Relaxed structures from a DFT study of atomic H adsorbed on bare Pt(111)

They can include metastable forms and reference structures, such as a clean host or a free molecule. Learned potentials proposed many of the starting structures, and made any amorphous part.

A slab (HPt64), relaxed in rev-vdW-DF2 with the first 32 atoms held:
65
Lattice="11.1835 0 0 -5.5917 9.6852 0 0 0 24.1752" pbc="T T F"
Pt 0 1.615 5.037
Pt 2.796 1.615 5.037
Pt 5.591 1.615 5.037
Pt 8.388 1.615 5.037
Pt -1.398 4.035 5.037
Pt 1.398 4.035 5.037
Pt 4.193 4.035 5.037
Pt 6.99 4.035 5.037
Pt -2.796 6.457 5.037
Pt 0 6.457 5.037
Pt 2.796 6.457 5.037
Pt 5.592 6.457 5.037
Pt -4.193 8.878 5.037
Pt -1.398 8.878 5.037
Pt 1.398 8.878 5.037
Pt 4.193 8.878 5.037
Pt 1.398 0.807 7.319
Pt 4.193 0.807 7.319
Pt 6.99 0.807 7.319
Pt 9.786 0.807 7.319
Pt 0 3.228 7.319
Pt 2.796 3.228 7.319
Pt 5.592 3.228 7.319
Pt 8.388 3.228 7.319
Pt -1.398 5.65 7.319
Pt 1.398 5.65 7.319
Pt 4.193 5.65 7.319
Pt 6.99 5.65 7.319
Pt -2.796 8.07 7.319
Pt 0 8.07 7.319
Pt 2.796 8.07 7.319
Pt 5.592 8.07 7.319
Pt 8.389 0.001 9.575
Pt -1.398 2.421 9.575
Pt 1.398 2.421 9.575
Pt 4.196 2.421 9.575
Pt 6.99 2.421 9.574
Pt -0.001 4.843 9.575
Pt 2.796 4.843 9.578
Pt 5.595 4.843 9.575
Pt -2.795 4.853 9.583
Pt -4.19 7.266 9.593
Pt -1.4 7.266 9.594
Pt 1.399 7.265 9.575
Pt 4.195 7.265 9.575
Pt -5.582 9.68 9.583
Pt -2.795 9.681 9.593
Pt -0.008 9.68 9.583
Pt -0.002 1.619 11.872
Pt 2.797 1.64 11.869
Pt 5.598 1.619 11.872
Pt 8.39 1.615 11.872
Pt -1.395 4.03 11.872
Pt 1.399 4.035 11.873
Pt 4.196 4.035 11.873
Pt 6.99 4.029 11.872
Pt -2.794 6.412 11.915
Pt 0.023 6.444 11.869
Pt 5.572 6.445 11.87
Pt 2.798 6.458 11.873
Pt -4.231 8.901 11.915
Pt -1.358 8.901 11.914
Pt 1.406 8.88 11.872
Pt 4.19 8.88 11.872
H -2.794 8.069 12.774

A slab (HPt64), relaxed in vdW-DF2 with the first 32 atoms held:
65
Lattice="11.6431 0 0 -5.8215 10.0832 0 0 0 25.1688" pbc="T T F"
Pt 0 1.681 5.244
Pt 2.911 1.681 5.244
Pt 5.821 1.681 5.244
Pt 8.732 1.681 5.244
Pt -1.456 4.201 5.244
Pt 1.456 4.201 5.244
Pt 4.366 4.201 5.244
Pt 7.277 4.201 5.244
Pt -2.911 6.722 5.244
Pt 0 6.722 5.244
Pt 2.911 6.722 5.244
Pt 5.821 6.722 5.244
Pt -4.366 9.243 5.244
Pt -1.456 9.243 5.244
Pt 1.456 9.243 5.244
Pt 4.366 9.243 5.244
Pt 1.456 0.84 7.62
Pt 4.366 0.84 7.62
Pt 7.277 0.84 7.62
Pt 10.188 0.84 7.62
Pt 0 3.361 7.62
Pt 2.911 3.361 7.62
Pt 5.821 3.361 7.62
Pt 8.732 3.361 7.62
Pt -1.456 5.882 7.62
Pt 1.456 5.882 7.62
Pt 4.366 5.882 7.62
Pt 7.277 5.882 7.62
Pt -2.911 8.402 7.62
Pt 0 8.402 7.62
Pt 2.911 8.402 7.62
Pt 5.821 8.402 7.62
Pt 8.734 0.001 9.968
Pt -1.456 2.52 9.968
Pt 1.454 2.519 9.967
Pt 4.369 2.519 9.967
Pt 7.278 2.52 9.967
Pt -0.002 5.042 9.967
Pt 2.911 5.042 9.971
Pt 5.826 5.042 9.967
Pt -2.91 5.054 9.976
Pt -4.361 7.565 9.991
Pt -1.459 7.565 9.992
Pt 1.456 7.565 9.967
Pt 4.368 7.565 9.967
Pt -5.81 10.077 9.976
Pt -2.91 10.077 9.991
Pt -0.009 10.077 9.976
Pt -0.004 1.687 12.373
Pt 2.912 1.72 12.364
Pt 5.83 1.687 12.373
Pt 8.735 1.681 12.371
Pt -1.452 4.194 12.373
Pt 1.455 4.2 12.372
Pt 4.37 4.2 12.372
Pt 7.278 4.192 12.373
Pt -2.909 6.656 12.419
Pt 0.035 6.702 12.364
Pt 2.913 6.725 12.372
Pt 5.791 6.703 12.365
Pt 1.465 9.246 12.373
Pt 4.36 9.246 12.373
Pt -4.421 9.276 12.419
Pt -1.397 9.276 12.418
H -2.909 8.401 13.158

A slab (HPt64), relaxed in RPBE with the first 32 atoms held:
65
Lattice="11.2922 0 0 -5.6461 9.7794 0 0 0 24.4104" pbc="T T F"
Pt 0 1.63 5.085
Pt 2.824 1.63 5.085
Pt 5.646 1.63 5.085
Pt 8.469 1.63 5.085
Pt -1.412 4.074 5.085
Pt 1.412 4.074 5.085
Pt 4.234 4.074 5.085
Pt 7.058 4.074 5.085
Pt -2.824 6.52 5.085
Pt 0 6.52 5.085
Pt 2.823 6.52 5.085
Pt 5.646 6.52 5.085
Pt -4.234 8.965 5.085
Pt -1.412 8.965 5.085
Pt 1.412 8.965 5.085
Pt 4.234 8.965 5.085
Pt 1.412 0.815 7.39
Pt 4.234 0.815 7.39
Pt 7.058 0.815 7.39
Pt 9.881 0.815 7.39
Pt 0 3.26 7.39
Pt 2.823 3.26 7.39
Pt 5.646 3.26 7.39
Pt 8.469 3.26 7.39
Pt -1.412 5.705 7.39
Pt 1.412 5.705 7.39
Pt 4.234 5.705 7.39
Pt 7.058 5.705 7.39
Pt -2.824 8.149 7.39
Pt 0 8.149 7.39
Pt 2.823 8.149 7.39
Pt 5.646 8.149 7.39
Pt 8.47 0.001 9.667
Pt -1.411 2.444 9.667
Pt 1.411 2.444 9.666
Pt 4.237 2.444 9.666
Pt 7.058 2.444 9.666
Pt -2.823 4.902 9.676
Pt -0.001 4.89 9.666
Pt 2.823 4.89 9.669
Pt 5.649 4.89 9.666
Pt -4.231 7.336 9.686
Pt -1.414 7.336 9.687
Pt 1.412 7.336 9.666
Pt 4.236 7.336 9.666
Pt -5.634 9.773 9.676
Pt -2.823 9.775 9.686
Pt -0.01 9.773 9.676
Pt -0.002 1.634 11.989
Pt 5.652 1.634 11.989
Pt 8.471 1.63 11.988
Pt 2.825 1.661 11.985
Pt -1.409 4.071 11.989
Pt 1.412 4.074 11.99
Pt 4.238 4.074 11.99
Pt 7.059 4.069 11.989
Pt -2.821 6.476 12.04
Pt 0.027 6.504 11.985
Pt 2.825 6.521 11.99
Pt 5.623 6.505 11.985
Pt -4.27 8.986 12.04
Pt -1.373 8.986 12.039
Pt 1.418 8.966 11.989
Pt 4.232 8.966 11.989
H -2.821 8.148 12.871
